Relaxed point defects in CaSnTe2 (Fd-3m)

Each is one defect in a periodic cell, named by the atoms that it adds and removes. Nearby atoms may have rearranged, and its site needn't be the most stable one. Unless it was free, the lattice is the bulk crystal's, which may come from another functional.

One interstitial H atom (Ca16HSn16Te32, charge +1), loosely relaxed in r2SCAN+rVV10:
65
Lattice="0 12.7479 0 -12.7479 0 0 0 0 12.7479" pbc="T T T"
Ca -12.725 0.004 0.025
Te -3.168 0.006 0.002
Sn -12.725 6.406 0.019
Te -3.168 6.39 0.016
Te -12.742 9.569 0.006
Te -6.359 9.576 0.004
Ca -3.172 9.573 0
Te -12.656 3.194 0.089
H -10.919 3.294 1.832
Te -9.647 3.173 3.099
Te -6.386 0.008 3.191
Te -0.005 0.025 3.203
Sn -6.255 3.213 3.169
Te -3.265 3.219 3.221
Te -6.372 6.392 3.178
Ca -3.196 6.412 3.202
Te -0.015 6.375 3.218
Sn -9.56 6.47 3.189
Te -9.55 9.556 3.2
Ca -6.36 9.58 3.191
Te -3.187 9.569 3.186
Sn -0.017 9.574 3.203
Ca -9.576 12.705 3.174
Sn -3.197 12.707 3.197
Ca -0.139 3.202 3.286
Te -9.557 0.01 6.365
Ca -6.371 0.011 6.373
Te -3.188 0.016 6.386
Te -6.374 3.193 6.373
Ca -3.215 3.206 6.418
Te -0.018 3.214 6.443
Te -9.565 6.39 6.372
Sn -6.359 6.398 6.383
Te -3.184 6.383 6.38
Ca -0.002 6.407 6.404
Te -12.742 9.575 6.39
Ca -9.555 9.577 6.389
Te -6.374 9.574 6.373
Sn -3.193 9.577 6.394
Sn -0.007 12.731 6.402
Sn -9.575 3.208 6.499
Te -9.526 3.223 9.483
Ca -6.331 3.209 9.531
Ca -9.544 6.412 9.546
Sn -9.551 12.706 9.549
Te -12.744 0.005 9.586
Te -6.36 0.019 9.556
Te -3.174 3.185 9.573
Sn -0.025 3.204 9.57
Te -12.73 6.392 9.575
Te -6.367 6.384 9.562
Sn -3.175 6.409 9.57
Te -9.562 9.572 9.562
Sn -6.352 9.577 9.552
Te -3.179 9.571 9.569
Ca 0.001 9.575 9.577
Ca -3.176 12.745 9.57
Ca -9.455 3.192 12.61
Te -9.547 0.015 12.745
Te -6.303 3.216 12.724
Sn -3.178 3.2 12.72
Te -9.526 6.367 12.73
Ca -6.341 6.406 12.74
Sn -9.543 9.566 12.729
Sn -6.347 12.729 12.742

One interstitial H atom (Ca32HSn32Te64, charge -1), relaxed in r2SCAN+rVV10:
129
Lattice="-12.7479 0 12.7479 0 12.7479 12.7479 -12.7479 12.7479 0" pbc="T T T"
Ca -0.004 0.011 0.009
Ca -6.363 6.37 0.008
Te -3.201 3.175 3.169
Ca -0.028 3.215 3.212
Ca -3.158 6.345 3.211
Sn -9.51 6.385 3.171
Te -6.322 6.374 3.188
Sn -12.736 9.609 3.172
Te -9.536 9.589 3.187
Ca -6.363 9.55 3.188
Te -12.752 12.803 3.189
Ca -9.572 12.759 3.19
Ca -3.158 3.214 6.343
Ca -0.028 6.344 6.341
Ca -6.363 0.01 6.367
Sn -9.51 3.175 6.383
Te -6.319 3.186 6.368
Te -9.632 6.36 6.354
Sn -6.409 6.373 6.367
Te -3.203 6.386 6.387
Te -12.762 9.484 6.355
Ca -9.581 9.538 6.366
Sn -15.945 9.609 6.382
Te -6.389 9.58 6.37
Sn -12.749 12.712 6.369
Te -9.544 12.727 6.372
Te -15.931 12.803 6.368
Te -12.733 15.922 6.385
Ca -6.362 3.19 9.547
Te -12.764 6.36 9.483
Ca -9.581 6.368 9.536
Ca -12.752 9.538 9.536
Te -9.57 9.545 9.547
Ca -0.004 9.549 9.547
Te -19.113 12.759 9.55
Ca -15.93 12.758 9.548
Te -6.364 12.76 9.549
Te -15.93 15.934 9.505
Te -12.75 19.12 9.504
Ca -9.571 19.117 9.547
Sn -12.736 3.174 9.607
Te -9.535 3.192 9.584
Sn -15.947 6.385 9.608
Te -6.388 6.368 9.571
Te -15.932 9.589 9.583
Sn -6.372 9.557 9.555
Te -3.186 9.581 9.573
Te -12.747 12.726 9.574
Sn -9.563 12.748 9.557
Sn -12.748 15.935 9.594
Te -9.544 15.937 9.575
Sn -15.932 19.12 9.592
Sn -12.75 6.373 12.708
Te -9.546 6.37 12.728
Te -12.749 9.581 12.728
Sn -9.563 9.559 12.747
Sn -19.121 12.748 12.746
Te -15.933 12.719 12.72
Te -3.186 12.727 12.729
Sn -6.371 12.75 12.748
Te -19.147 15.941 12.72
Sn -15.946 15.923 12.696
Te -6.39 15.939 12.728
Sn -12.736 19.133 12.694
Te -9.535 19.117 12.719
Te -12.749 22.337 12.72
Sn -9.561 22.308 12.746
Te -12.751 3.187 12.799
Ca -9.572 3.191 12.757
Te -15.932 6.373 12.798
Te -19.112 9.549 12.754
Ca -15.931 9.55 12.756
Te -6.365 9.548 12.754
Te -22.317 12.76 12.755
Ca -12.753 12.768 12.765
Te -9.571 12.76 12.756
Te -12.764 15.946 12.818
Ca -9.582 15.94 12.767
Ca -19.102 19.117 12.763
Te -15.919 19.108 12.817
Ca -15.93 22.288 12.765
Te -16.081 15.789 15.787
Te -12.6 19.267 15.784
Te -12.731 6.386 15.914
Te -15.932 9.503 15.935
Sn -12.75 9.596 15.933
Te -9.545 9.581 15.932
Te -19.147 12.719 15.933
Sn -15.946 12.696 15.921
Te -6.389 12.727 15.933
Te -12.762 12.823 15.947
Ca -9.581 12.769 15.938
Te -22.362 15.935 15.937
Sn -19.172 15.923 15.921
Te -9.632 15.946 15.948
Sn -6.41 15.936 15.933
Sn -22.273 19.121 15.933
Te -19.048 19.109 15.947
Te -15.921 22.234 15.946
Ca -19.101 22.288 15.936
Sn -15.933 25.461 15.934
Ca -12.944 16.13 16.128
Ca -15.74 18.931 16.124
H -14.343 17.527 17.526
Ca -15.737 16.127 18.922
Ca -12.941 18.929 18.922
Te -12.75 9.501 19.115
Ca -9.571 9.549 19.115
Sn -15.933 9.595 19.116
Sn -12.736 12.695 19.131
Te -9.535 12.719 19.118
Ca -19.101 12.768 19.114
Te -15.919 12.823 19.103
Sn -22.272 15.935 19.119
Te -19.047 15.946 19.102
Te -22.362 19.121 19.116
Sn -19.173 19.132 19.13
Te -19.146 22.336 19.116
Te -12.601 15.787 19.264
Te -16.08 19.265 19.263
Te -15.917 15.947 22.232
Te -12.749 12.719 22.332
Sn -9.562 12.748 22.306
Ca -15.929 12.769 22.285
Ca -19.099 15.939 22.284
Te -19.146 19.116 22.331
Te -22.317 22.296 22.297
Sn -19.121 22.307 22.306
Sn -15.934 15.936 25.457
